Relaxed surfaces of SnTiO4 (I41md)

Miller indices refer to the conventional cell with roughly a = 6.6 Å, c = 6.2 Å. A slab's termination, or an adsorbate's site, needn't be the most stable one. Unless it was free, the lattice is the bulk crystal's, which may come from another functional.

A (100) slab with CO added as an adsorbate (1 C, 25 O, 6 Sn and 6 Ti atoms), relaxed in r2SCAN with the first 12 atoms held:
38
Lattice="6.1766 0 0 0 6.6173 0 0 0 23.9185" pbc="T T F"
O 4.551 6.615 6.11
O 1.624 0 6.156
Ti 3.119 6.616 7.143
O 6.1 2.092 7.184
O 6.102 4.522 7.182
O 3.147 2.072 7.259
O 3.145 4.541 7.26
Sn 6.172 6.616 7.343
Sn 1.537 3.305 7.419
Ti 4.603 3.31 7.576
O 4.594 6.615 8.686
O 1.498 6.614 8.773
O 1.461 3.292 9.415
O 4.675 3.297 9.389
Ti 1.515 0.048 10.698
O 3.014 1.321 10.719
O 0.031 1.352 10.727
Ti 0.061 3.347 10.723
Sn 3.06 3.326 10.706
O 0.02 5.231 10.698
O 3.01 5.318 10.691
Sn 4.621 6.615 10.703
O 1.464 3.31 12.02
O 4.675 3.328 12.003
O 1.512 6.584 12.653
O 4.588 6.556 12.723
Ti 4.602 3.324 13.816
Sn 1.539 3.272 14.041
O 3.178 2.045 14.081
Sn 6.168 6.602 14.051
O 6.067 2.073 14.19
O 3.144 4.526 14.196
O 6.104 4.513 14.241
Ti 3.116 6.61 14.254
O 1.619 0.039 15.268
O 4.546 6.613 15.301
C 1.59 2.894 16.509
O 1.603 2.651 17.602

A (100) slab with CO added as an adsorbate (1 C, 25 O, 6 Sn and 6 Ti atoms), relaxed in r2SCAN with the first 12 atoms held:
38
Lattice="6.1766 0 0 0 6.6173 0 0 0 23.9185" pbc="T T F"
O 4.551 6.615 6.11
O 1.624 0 6.156
Ti 3.119 6.616 7.143
O 6.1 2.092 7.184
O 6.102 4.522 7.182
O 3.147 2.072 7.259
O 3.145 4.541 7.26
Sn 6.172 6.616 7.343
Sn 1.537 3.305 7.419
Ti 4.603 3.31 7.576
O 4.594 6.615 8.686
O 1.498 6.614 8.773
O 1.463 3.311 9.416
O 4.676 3.306 9.39
Sn 4.62 0.011 10.706
Ti 1.515 0.061 10.695
O 3.012 1.329 10.703
O 0.032 1.358 10.712
Sn 3.073 3.336 10.712
Ti 0.037 3.356 10.716
O 0.012 5.239 10.711
O 3.014 5.328 10.706
O 1.463 3.305 11.981
O 4.677 3.307 12.044
O 4.587 0.002 12.727
O 1.513 6.614 12.652
Ti 4.588 3.314 13.906
Sn 1.526 3.305 13.957
Sn 6.167 0.003 14.053
O 3.12 2.06 14.119
O 3.12 4.547 14.144
O 6.111 2.087 14.228
O 6.111 4.534 14.198
Ti 3.097 0.001 14.257
O 1.615 6.598 15.266
O 4.542 6.612 15.297
C 4.564 3.295 16.335
O 4.564 3.271 17.456

A (100) slab with CO added as an adsorbate (1 C, 25 O, 6 Sn and 6 Ti atoms), relaxed in r2SCAN with the first 12 atoms held:
38
Lattice="6.1766 0 0 0 6.6173 0 0 0 23.9185" pbc="T T F"
O 4.551 6.615 6.11
O 1.624 0 6.156
Ti 3.119 6.616 7.143
O 6.1 2.092 7.184
O 6.102 4.522 7.182
O 3.147 2.072 7.259
O 3.145 4.541 7.26
Sn 6.172 6.616 7.343
Sn 1.537 3.305 7.419
Ti 4.603 3.31 7.576
O 4.594 6.615 8.686
O 1.498 6.614 8.773
O 1.462 3.286 9.414
O 4.676 3.294 9.388
O 3.017 1.293 10.722
O 0.02 1.361 10.729
Ti 0.065 3.282 10.724
Sn 3.062 3.288 10.705
O 0.034 5.237 10.696
O 3.009 5.29 10.686
Ti 1.517 6.583 10.699
Sn 4.624 6.597 10.703
O 1.466 3.301 12.021
O 4.676 3.333 12.002
O 1.512 6.575 12.65
O 4.588 6.541 12.723
Ti 4.602 3.321 13.813
Sn 1.538 3.255 14.043
O 3.185 2.039 14.087
Sn 6.17 6.589 14.051
O 6.063 2.059 14.164
O 3.134 4.519 14.188
O 6.109 4.5 14.26
Ti 3.118 6.599 14.253
O 1.62 0.065 15.266
O 4.546 6.601 15.299
C 1.585 2.807 16.497
O 1.599 2.545 17.586

A (100) slab with H2O added as an adsorbate (2 H, 25 O, 6 Sn and 6 Ti atoms), relaxed in r2SCAN with the first 12 atoms held:
39
Lattice="6.1766 0 0 0 6.6173 0 0 0 23.9185" pbc="T T F"
O 4.551 6.615 6.11
O 1.624 0 6.156
Ti 3.119 6.616 7.143
O 6.1 2.092 7.184
O 6.102 4.522 7.182
O 3.147 2.072 7.259
O 3.145 4.541 7.26
Sn 6.172 6.616 7.343
Sn 1.537 3.305 7.419
Ti 4.603 3.31 7.576
O 4.594 6.615 8.686
O 1.498 6.614 8.773
O 1.462 3.283 9.417
O 4.675 3.287 9.387
Ti 1.512 0.035 10.68
O 0.04 1.338 10.744
O 3.006 1.312 10.73
Ti 0.028 3.348 10.732
Sn 3.074 3.32 10.719
O 0.011 5.235 10.685
O 3.015 5.315 10.673
Sn 4.618 6.613 10.704
O 4.684 3.315 12.048
O 1.459 3.356 11.975
O 1.527 6.503 12.662
O 4.577 6.557 12.723
Ti 4.573 3.22 13.944
O 3.068 2.036 13.961
Sn 1.522 3.355 13.953
Sn 6.157 6.593 14.029
O 6.15 2.067 14.094
O 3.145 4.542 14.208
Ti 3.06 6.597 14.223
O 6.074 4.52 14.306
O 1.608 0.018 15.257
O 4.532 0.154 15.294
H 4.479 1.699 16.022
O 4.422 2.699 16.091
H 5.151 2.986 16.65

A (100) slab with H2O added as an adsorbate (2 H, 25 O, 6 Sn and 6 Ti atoms), relaxed in r2SCAN with the first 12 atoms held:
39
Lattice="6.1766 0 0 0 6.6173 0 0 0 23.9185" pbc="T T F"
O 4.551 6.615 6.11
O 1.624 0 6.156
Ti 3.119 6.616 7.143
O 6.1 2.092 7.184
O 6.102 4.522 7.182
O 3.147 2.072 7.259
O 3.145 4.541 7.26
Sn 6.172 6.616 7.343
Sn 1.537 3.305 7.419
Ti 4.603 3.31 7.576
O 4.594 6.615 8.686
O 1.498 6.614 8.773
O 1.451 3.33 9.424
O 4.674 3.324 9.382
Ti 1.514 0.047 10.671
Sn 4.62 0.019 10.673
O 3.005 1.323 10.676
O 0.044 1.357 10.717
Sn 3.059 3.333 10.71
O 3.014 5.333 10.728
Ti 0.096 3.344 10.801
O 0.026 5.272 10.766
O 4.675 3.26 11.973
O 1.475 3.307 12.067
O 1.577 0.068 12.703
O 4.578 0.092 12.694
Ti 4.61 3.33 13.8
Sn 0.017 0.034 13.991
O 3.223 4.606 13.993
O 6.049 4.582 14.042
Ti 3.224 0.036 14.126
O 3.164 2.069 14.186
O 6.097 2.087 14.198
Sn 1.546 3.359 14.207
O 4.566 6.609 15.243
O 1.608 6.507 15.339
H 1.571 5.709 15.911
O 1.493 3.826 16.147
H 2.176 3.383 16.659

A (100) slab (24 O, 6 Sn and 6 Ti atoms), relaxed in r2SCAN with the first 12 atoms held:
36
Lattice="6.1766 0 0 0 6.6173 0 0 0 23.9185" pbc="T T F"
O 4.551 6.615 6.11
O 1.624 0 6.156
Ti 3.119 6.616 7.143
O 6.1 2.092 7.184
O 6.102 4.522 7.182
O 3.147 2.072 7.259
O 3.145 4.541 7.26
Sn 6.172 6.616 7.343
Sn 1.537 3.305 7.419
Ti 4.603 3.31 7.576
O 4.594 6.615 8.686
O 1.498 6.614 8.773
O 1.466 3.309 9.414
O 4.676 3.309 9.391
Ti 1.52 0.025 10.707
Sn 4.626 0.005 10.707
O 3.016 1.319 10.705
O 0.027 1.37 10.705
Ti 0.057 3.327 10.707
Sn 3.067 3.32 10.708
O 0.02 5.238 10.709
O 3.017 5.314 10.709
O 1.466 3.306 12.001
O 4.677 3.304 12.025
O 1.498 0 12.641
O 4.594 0.005 12.729
Ti 4.604 3.306 13.839
Sn 1.538 3.308 13.997
Sn 6.172 0 14.072
O 3.148 4.542 14.15
O 3.146 2.073 14.159
O 6.102 2.093 14.235
O 6.102 4.523 14.229
Ti 3.118 6.616 14.271
O 1.624 6.614 15.259
O 4.551 6.614 15.304
